Relaxed structures from a DFT study of B on Si's site next to interstitial O in Si3N4 (P63/m)

They can include metastable forms and reference structures, such as a clean host or a free molecule. Learned potentials proposed many of the starting structures, and made any amorphous part.

A periodic cell (BN96OSi71, charge -1), relaxed in HSE06:
169
Lattice="0 -13.1593 0 11.3963 -6.5797 0 -3.7988 6.5797 11.6104" pbc="T T T"
N 8.603 -15.321 0.735
Si 5.396 -14.684 0.731
Si 10.003 -14.294 0.733
N 5.189 -12.962 0.73
N 8.968 -11.181 0.729
N 1.418 -11.04 0.685
Si -0.207 -10.458 0.717
Si 7.379 -10.483 0.732
N 4.815 -8.776 0.731
N 7.599 -8.768 0.733
N -0.014 -8.744 0.721
Si 1.589 -8.097 0.725
Si 9.2 -8.101 0.742
Si 6.208 -7.738 0.727
N 1.401 -6.37 0.726
N 9.009 -6.374 0.731
N 5.175 -4.622 0.719
Si 3.59 -3.927 0.725
N 1.05 -2.235 0.723
N 3.819 -2.216 0.713
Si 2.43 -1.216 0.743
O 0.965 0.096 2.12
N 10.386 -17.543 2.175
Si 7.792 -15.824 2.188
N 6.201 -15.135 2.192
N 9.976 -13.342 2.181
Si 5.144 -12.004 2.183
Si 2.061 -11.693 2.189
Si 9.814 -11.612 2.183
N 3.729 -11.019 2.17
N 6.556 -10.98 2.176
Si 3.98 -9.303 2.174
N 10.037 -8.56 2.187
N 2.428 -8.53 2.176
N 6.169 -6.782 2.178
Si 1.375 -5.419 2.18
Si 8.989 -5.416 2.178
Si 5.998 -5.052 2.183
N 0.007 -4.365 2.193
N 2.784 -4.413 2.174
N 7.597 -4.384 2.18
Si 0.265 -2.637 2.22
N 2.358 -13.536 2.317
N 8.606 -15.318 3.633
Si 5.319 -14.676 3.636
Si 10.008 -14.293 3.633
N 5.218 -12.949 3.627
N 8.963 -11.181 3.633
Si -0.208 -10.465 3.639
Si 7.375 -10.484 3.629
N 4.811 -8.789 3.62
N 7.595 -8.767 3.628
N -0.012 -8.75 3.632
Si 1.59 -8.097 3.629
Si 9.196 -8.095 3.627
Si 6.2 -7.743 3.622
N 1.401 -6.372 3.63
N 9 -6.369 3.626
N 5.152 -4.571 3.625
Si 3.55 -3.843 3.629
N 1.13 -2.173 3.649
N 3.713 -2.131 3.642
N 1.402 -11.076 3.672
B 2.419 -1.252 3.7
Si 2.212 -11.715 5.048
N 2.384 -0.281 4.983
Si 5.175 -12.015 5.08
N 3.794 -10.989 5.095
N 6.576 -10.986 5.084
Si 4.001 -9.276 5.078
N 2.435 -8.531 5.083
N -1.411 -6.773 5.091
N 6.167 -6.781 5.069
Si 1.375 -5.421 5.079
Si 8.969 -5.419 5.075
Si -1.586 -5.044 5.082
Si 5.989 -5.05 5.069
N 0.002 -4.373 5.077
N 2.78 -4.412 5.085
N 7.586 -4.381 5.078
Si 0.256 -2.651 5.055
Si 7.792 -2.662 5.079
N -1.355 -1.962 5.072
N 6.203 -1.972 5.076
N -1.03 2.183 5.08
N 8.609 -15.324 6.532
N 5.216 -12.961 6.537
N 1.375 -11.232 6.515
N 8.969 -11.186 6.536
Si -0.197 -10.502 6.523
Si 7.384 -10.483 6.53
N 0.005 -8.781 6.534
N 4.818 -8.763 6.529
N 7.6 -8.767 6.524
Si 1.593 -8.097 6.529
Si 9.197 -8.098 6.519
Si -1.376 -7.735 6.537
Si 6.213 -7.732 6.523
N 1.399 -6.375 6.533
N 9.001 -6.373 6.525
N 5.168 -4.614 6.533
Si 3.582 -3.908 6.531
N 1.026 -2.181 6.533
N 3.801 -2.202 6.542
Si 5.383 -1.526 6.534
Si 2.422 -1.155 6.469
Si 5.18 -12.011 7.983
N 3.8 -10.971 7.988
N 6.58 -10.985 7.984
Si 4.012 -9.259 7.982
N 2.428 -8.551 7.983
N -1.406 -6.787 7.996
N 6.187 -6.785 7.979
Si 1.375 -5.429 7.984
Si -1.59 -5.062 7.984
Si 6.008 -5.059 7.979
N -0.002 -4.388 7.981
N 2.78 -4.414 7.986
N 7.599 -4.384 7.981
Si 0.216 -2.673 7.972
Si 7.811 -2.669 7.987
N -1.369 -1.965 7.976
N 6.226 -1.971 7.989
N 2.404 -0.216 7.955
Si -2.419 1.155 7.977
Si 2.211 1.502 7.967
N -1.014 2.171 7.978
Si 7.39 -10.488 9.434
N -0.001 -8.774 9.441
N 4.82 -8.756 9.434
N 7.601 -8.772 9.432
Si 1.591 -8.103 9.435
Si 6.219 -7.733 9.433
N 1.407 -6.38 9.435
N -2.424 -4.616 9.434
N 5.172 -4.61 9.431
Si 3.586 -3.91 9.435
N 1.022 -2.174 9.426
N 3.803 -2.197 9.44
Si -2.204 -1.515 9.428
Si 5.393 -1.523 9.442
Si 2.424 -1.156 9.413
N -2.398 0.206 9.427
N 5.212 0.202 9.439
N 1.377 1.962 9.424
Si -0.208 2.667 9.43
N -2.779 4.407 9.443
Si -1.38 -7.727 9.458
Si 5.182 -12.008 10.89
N 3.801 -10.969 10.887
N 6.576 -10.978 10.884
Si 4.013 -9.254 10.888
N 2.432 -8.547 10.885
N -1.413 -6.781 10.93
N 6.174 -6.78 10.882
Si 1.378 -5.431 10.887
Si 6.001 -5.057 10.886
Si -1.584 -5.04 10.896
N 0.012 -4.385 10.865
N 2.785 -4.416 10.888
N 7.593 -4.394 10.88
Si 0.214 -2.67 10.88
Si 7.811 -2.683 10.896
N 6.231 -1.969 10.895
N -1.362 -1.946 10.877
N 2.387 -0.214 10.876
Si -2.422 1.149 10.884
Si 2.211 1.511 10.879
N -1.013 2.159 10.878

A periodic cell (BN96OSi71, charge -1), relaxed in DD-r2SCAN (24.8% exact exchange):
169
Lattice="0 -13.1054 0 11.3496 -6.5527 0 -3.7832 6.5527 11.5686" pbc="T T T"
N 8.568 -15.261 0.732
Si 5.375 -14.622 0.728
Si 9.963 -14.239 0.73
N 5.169 -12.908 0.728
N 8.935 -11.138 0.726
N 1.415 -11.002 0.684
Si -0.201 -10.418 0.715
Si 7.353 -10.442 0.729
N -0.012 -8.71 0.719
N 4.795 -8.742 0.728
N 7.57 -8.733 0.73
Si 1.584 -8.062 0.722
Si 9.163 -8.066 0.739
Si 6.183 -7.709 0.724
N 1.397 -6.342 0.724
N 8.975 -6.346 0.729
N 5.159 -4.605 0.716
Si 3.58 -3.913 0.723
N 1.044 -2.226 0.72
N 3.805 -2.208 0.712
Si 2.42 -1.215 0.738
O 0.954 0.097 2.121
N 10.348 -17.471 2.168
Si 7.76 -15.76 2.18
N 6.176 -15.073 2.184
N 9.938 -13.291 2.173
Si 5.125 -11.953 2.176
Si 2.054 -11.649 2.183
Si 9.777 -11.568 2.175
N 3.715 -10.974 2.163
N 6.533 -10.935 2.169
Si 3.963 -9.265 2.166
N 2.417 -8.495 2.168
N 9.996 -8.524 2.179
N 6.146 -6.758 2.17
Si 1.373 -5.395 2.173
Si 8.957 -5.393 2.171
Si 5.977 -5.036 2.176
N 2.776 -4.395 2.166
N 7.568 -4.367 2.173
N 0.008 -4.349 2.185
Si 0.262 -2.627 2.211
N 2.349 -13.479 2.302
N 8.571 -15.257 3.62
Si 5.3 -14.614 3.623
Si 9.967 -14.238 3.62
N 5.196 -12.894 3.615
N 8.931 -11.138 3.619
Si -0.203 -10.423 3.627
Si 7.349 -10.443 3.616
N 4.791 -8.755 3.608
N -0.01 -8.714 3.619
N 7.566 -8.733 3.615
Si 1.584 -8.062 3.616
Si 9.16 -8.061 3.614
Si 6.176 -7.714 3.609
N 1.397 -6.344 3.617
N 8.965 -6.342 3.613
N 5.136 -4.556 3.612
Si 3.541 -3.831 3.616
N 1.122 -2.167 3.636
N 3.702 -2.126 3.628
N 1.4 -11.031 3.66
B 2.411 -1.25 3.687
Si 2.206 -11.667 5.03
Si 0.254 -2.64 5.038
N 2.375 -0.279 4.968
Si 5.157 -11.965 5.062
N 3.781 -10.944 5.077
N 6.553 -10.941 5.065
Si 3.983 -9.238 5.06
N 2.424 -8.496 5.065
N 6.144 -6.757 5.051
N -1.404 -6.749 5.073
Si 1.373 -5.398 5.061
Si 8.936 -5.396 5.057
Si -1.577 -5.027 5.064
Si 5.968 -5.033 5.052
N 0.003 -4.357 5.06
N 2.772 -4.393 5.066
N 7.557 -4.365 5.06
Si 7.759 -2.652 5.061
N -1.35 -1.954 5.054
N 6.178 -1.963 5.058
N -1.022 2.175 5.062
Si 2.412 -1.153 6.446
N 8.574 -15.264 6.509
N 5.196 -12.906 6.513
N 1.374 -11.185 6.493
N 8.937 -11.142 6.513
Si -0.192 -10.46 6.5
Si 7.359 -10.442 6.507
N 0.006 -8.745 6.511
N 4.798 -8.729 6.506
N 7.571 -8.733 6.501
Si 1.588 -8.063 6.506
Si 9.161 -8.063 6.496
Si -1.37 -7.706 6.514
Si 6.188 -7.703 6.5
N 1.395 -6.347 6.51
N 8.966 -6.345 6.502
N 5.151 -4.597 6.51
Si 3.572 -3.894 6.508
N 1.021 -2.174 6.51
N 3.787 -2.193 6.517
Si 5.362 -1.518 6.511
Si 0.215 -2.662 7.944
N -1.364 -1.957 7.948
N 2.396 -0.218 7.927
Si -2.406 1.151 7.948
Si 2.205 1.493 7.939
N -1.007 2.163 7.95
Si 5.162 -11.96 7.955
N 3.786 -10.927 7.959
N 6.557 -10.939 7.955
Si 3.995 -9.221 7.953
N 2.417 -8.516 7.954
N -1.399 -6.763 7.967
N 6.164 -6.761 7.95
Si 1.373 -5.405 7.955
Si -1.581 -5.044 7.956
Si 5.986 -5.042 7.951
N 0 -4.371 7.953
N 2.772 -4.395 7.958
N 7.57 -4.367 7.953
Si 7.778 -2.658 7.958
N 6.2 -1.963 7.96
Si 7.364 -10.446 9.4
N 0 -8.738 9.408
N 4.8 -8.722 9.401
N 7.572 -8.737 9.398
Si 1.586 -8.068 9.401
Si -1.375 -7.698 9.423
Si 6.194 -7.704 9.399
N 1.403 -6.352 9.401
N -2.41 -4.599 9.4
N 5.154 -4.593 9.398
Si 3.576 -3.896 9.401
N 1.018 -2.168 9.393
N 3.789 -2.189 9.406
Si -2.194 -1.508 9.394
Si 5.372 -1.515 9.408
Si 2.414 -1.155 9.379
N -2.386 0.207 9.394
N 5.193 0.203 9.405
N 1.376 1.952 9.391
Si -0.202 2.655 9.397
N -2.768 4.386 9.409
N 3.787 -10.925 10.848
N 6.553 -10.932 10.845
Si 3.996 -9.217 10.849
N 2.421 -8.512 10.846
N 6.151 -6.756 10.843
Si 1.376 -5.407 10.848
Si 5.979 -5.04 10.847
N 0.013 -4.368 10.827
N 2.777 -4.397 10.849
N 7.563 -4.377 10.84
Si 0.212 -2.66 10.841
N -1.357 -1.938 10.839
N 2.379 -0.216 10.837
Si -2.409 1.146 10.845
Si 2.205 1.501 10.84
N -1.005 2.151 10.84
Si 5.165 -11.957 10.851
N -1.406 -6.757 10.89
Si -1.575 -5.023 10.857
Si 7.778 -2.673 10.857
N 6.205 -1.961 10.855

A periodic cell (BN96OSi71, charge -1), relaxed in r2SCAN:
169
Lattice="0 -13.173 0 11.4081 -6.5865 0 -3.8027 6.5865 11.6245" pbc="T T T"
N 8.612 -15.339 0.735
Si 5.402 -14.698 0.732
Si 10.013 -14.312 0.734
N 5.196 -12.975 0.731
N 8.98 -11.195 0.729
N 1.424 -11.052 0.685
Si -0.202 -10.47 0.718
Si 7.391 -10.496 0.733
N -0.012 -8.754 0.723
N 4.82 -8.786 0.732
N 7.609 -8.778 0.734
Si 1.592 -8.103 0.726
Si 9.211 -8.108 0.743
Si 6.215 -7.749 0.728
N 1.404 -6.375 0.727
N 9.021 -6.379 0.732
N 5.184 -4.629 0.72
Si 3.598 -3.933 0.727
N 1.05 -2.239 0.723
N 3.824 -2.219 0.715
Si 2.431 -1.221 0.741
O 0.95 0.102 2.121
N 10.402 -17.562 2.178
Si 7.8 -15.841 2.191
N 6.208 -15.15 2.195
N 9.988 -13.359 2.184
Si 5.152 -12.015 2.186
Si 2.064 -11.709 2.192
Si 9.827 -11.628 2.186
N 3.735 -11.03 2.173
N 6.567 -10.993 2.179
Si 3.983 -9.312 2.177
N 10.048 -8.568 2.19
N 2.43 -8.538 2.179
N 6.178 -6.793 2.181
Si 1.38 -5.424 2.183
Si 9.003 -5.421 2.181
Si 6.008 -5.062 2.186
N 0.008 -4.372 2.195
N 2.791 -4.419 2.177
N 7.607 -4.389 2.183
Si 0.264 -2.641 2.222
N 2.373 -13.552 2.316
N 8.615 -15.335 3.638
Si 5.327 -14.689 3.641
Si 10.018 -14.311 3.637
N 5.223 -12.962 3.632
N 8.976 -11.196 3.637
Si -0.204 -10.477 3.644
Si 7.387 -10.497 3.633
N -0.01 -8.759 3.636
N 4.816 -8.799 3.625
N 7.605 -8.778 3.633
Si 1.593 -8.103 3.634
Si 9.207 -8.103 3.631
Si 6.208 -7.754 3.627
N 1.405 -6.377 3.634
N 9.012 -6.375 3.631
N 5.162 -4.581 3.629
Si 3.56 -3.852 3.634
N 3.721 -2.137 3.648
N 1.407 -11.088 3.678
N 1.129 -2.177 3.654
B 2.423 -1.258 3.707
N 2.387 -0.281 4.993
Si 5.183 -12.027 5.087
Si 2.217 -11.729 5.054
N 3.8 -11 5.101
N 6.587 -10.999 5.09
Si 4.004 -9.285 5.085
N 2.438 -8.54 5.089
N -1.411 -6.783 5.097
N 6.175 -6.792 5.076
Si 1.38 -5.426 5.085
Si 8.982 -5.424 5.082
Si -1.585 -5.053 5.089
Si 5.998 -5.059 5.076
N 0.004 -4.379 5.084
N 2.787 -4.417 5.091
N 7.596 -4.387 5.085
Si 0.255 -2.654 5.062
Si 7.799 -2.666 5.086
N -1.356 -1.964 5.079
N 6.211 -1.973 5.083
N -1.027 2.185 5.086
N 8.618 -15.342 6.54
N 5.224 -12.973 6.545
N 1.38 -11.244 6.524
N 8.982 -11.199 6.544
Si -0.193 -10.514 6.532
Si 7.396 -10.496 6.538
N 0.006 -8.79 6.542
N 4.823 -8.773 6.537
N 7.609 -8.778 6.532
Si 1.596 -8.104 6.537
Si 9.208 -8.105 6.528
Si -1.378 -7.746 6.545
Si 6.22 -7.743 6.531
N 1.403 -6.381 6.541
N 9.013 -6.378 6.534
N 5.177 -4.621 6.541
Si 3.591 -3.914 6.539
N 1.027 -2.185 6.541
N 3.806 -2.205 6.549
Si 5.39 -1.526 6.542
Si 2.424 -1.158 6.479
Si 5.189 -12.022 7.993
N 3.806 -10.983 7.998
N 6.59 -10.996 7.993
Si 4.015 -9.268 7.992
N 2.43 -8.559 7.993
N -1.407 -6.797 8.005
N 6.195 -6.795 7.989
Si 1.38 -5.433 7.993
Si -1.589 -5.07 7.994
Si 6.016 -5.068 7.989
N 0 -4.393 7.991
N 2.786 -4.419 7.996
N 7.609 -4.39 7.991
Si 0.216 -2.676 7.982
Si 7.818 -2.672 7.997
N -1.37 -1.967 7.986
N 6.233 -1.973 7.999
N 2.407 -0.219 7.966
Si -2.418 1.157 7.987
Si 2.216 1.501 7.977
N -1.012 2.173 7.988
Si 7.402 -10.5 9.445
N 4.824 -8.767 9.446
N 7.611 -8.782 9.444
Si 1.594 -8.109 9.447
Si 6.226 -7.744 9.445
N 1.41 -6.386 9.447
N -2.423 -4.623 9.445
N 5.18 -4.617 9.443
Si 3.594 -3.916 9.446
N 1.023 -2.178 9.438
Si -2.205 -1.515 9.439
Si 2.426 -1.16 9.425
N -2.399 0.208 9.439
N 1.382 1.962 9.436
Si -0.204 2.668 9.442
N 0 -8.783 9.453
Si -1.382 -7.738 9.469
N 3.809 -2.201 9.451
Si 5.4 -1.523 9.453
N 5.22 0.203 9.45
N -2.782 4.409 9.454
Si 5.191 -12.019 10.903
N 3.806 -10.981 10.901
N 6.586 -10.989 10.897
Si 4.016 -9.264 10.902
N 2.434 -8.556 10.899
N -1.415 -6.79 10.942
N 6.182 -6.79 10.896
Si 1.383 -5.435 10.901
Si 6.009 -5.066 10.9
Si -1.583 -5.048 10.909
N 0.013 -4.39 10.879
N 2.791 -4.421 10.901
N 7.602 -4.4 10.893
Si 0.213 -2.673 10.893
Si 7.818 -2.687 10.909
N 6.238 -1.971 10.908
N -1.363 -1.947 10.891
N 2.391 -0.217 10.89
Si -2.421 1.152 10.897
Si 2.216 1.509 10.893
N -1.01 2.161 10.892
